Relaxed crystal structures

NiRh3 (Pmmn), relaxed in r2SCAN:
{"group": "Pmmn", "origin": 1, "cell": {"a": 5.309, "b": 4.298, "c": 4.622}, "sites": [["Ni", "2a", 0, 0, 0.6652], ["Rh", "2b", 0, 0.5, 0.341], ["Rh", "4f", 0.2502, 0, 0.1681]]}

NiRh3 (Cmcm), relaxed in r2SCAN:
{"group": "Cmcm", "cell": {"a": 5.319, "b": 18.456, "c": 4.296}, "sites": [["Ni", "4c", 0, 0.1661, 0.25], ["Ni", "4c", 0, 0.4174, 0.25], ["Rh", "4c", 0, 0.6648, 0.25], ["Rh", "4c", 0, 0.9151, 0.25], ["Rh", "8g", 0.253, 0.0419, 0.25], ["Rh", "8g", 0.2505, 0.2923, 0.25]]}

NiRh2 (P63/mmc), relaxed in r2SCAN:
{"group": "P6_3/mmc", "cell": {"a": 2.667, "c": 12.665}, "sites": [["Ni", "2c", "1/3", "2/3", 0.25], ["Rh", "4f", "1/3", "2/3", 0.5882]]}

Ni2Rh3 (P21/m), relaxed in r2SCAN:
{"group": "P2_1/m", "cell": {"a": 4.609, "b": 4.242, "c": 6.962, "beta": 109.2}, "sites": [["Ni", "2e", 0.4323, 0.25, 0.7008], ["Ni", "2e", 0.0314, 0.25, 0.9023], ["Rh", "2e", 0.6399, 0.25, 0.096], ["Rh", "2e", 0.2355, 0.25, 0.2914], ["Rh", "2e", 0.831, 0.25, 0.5052]]}
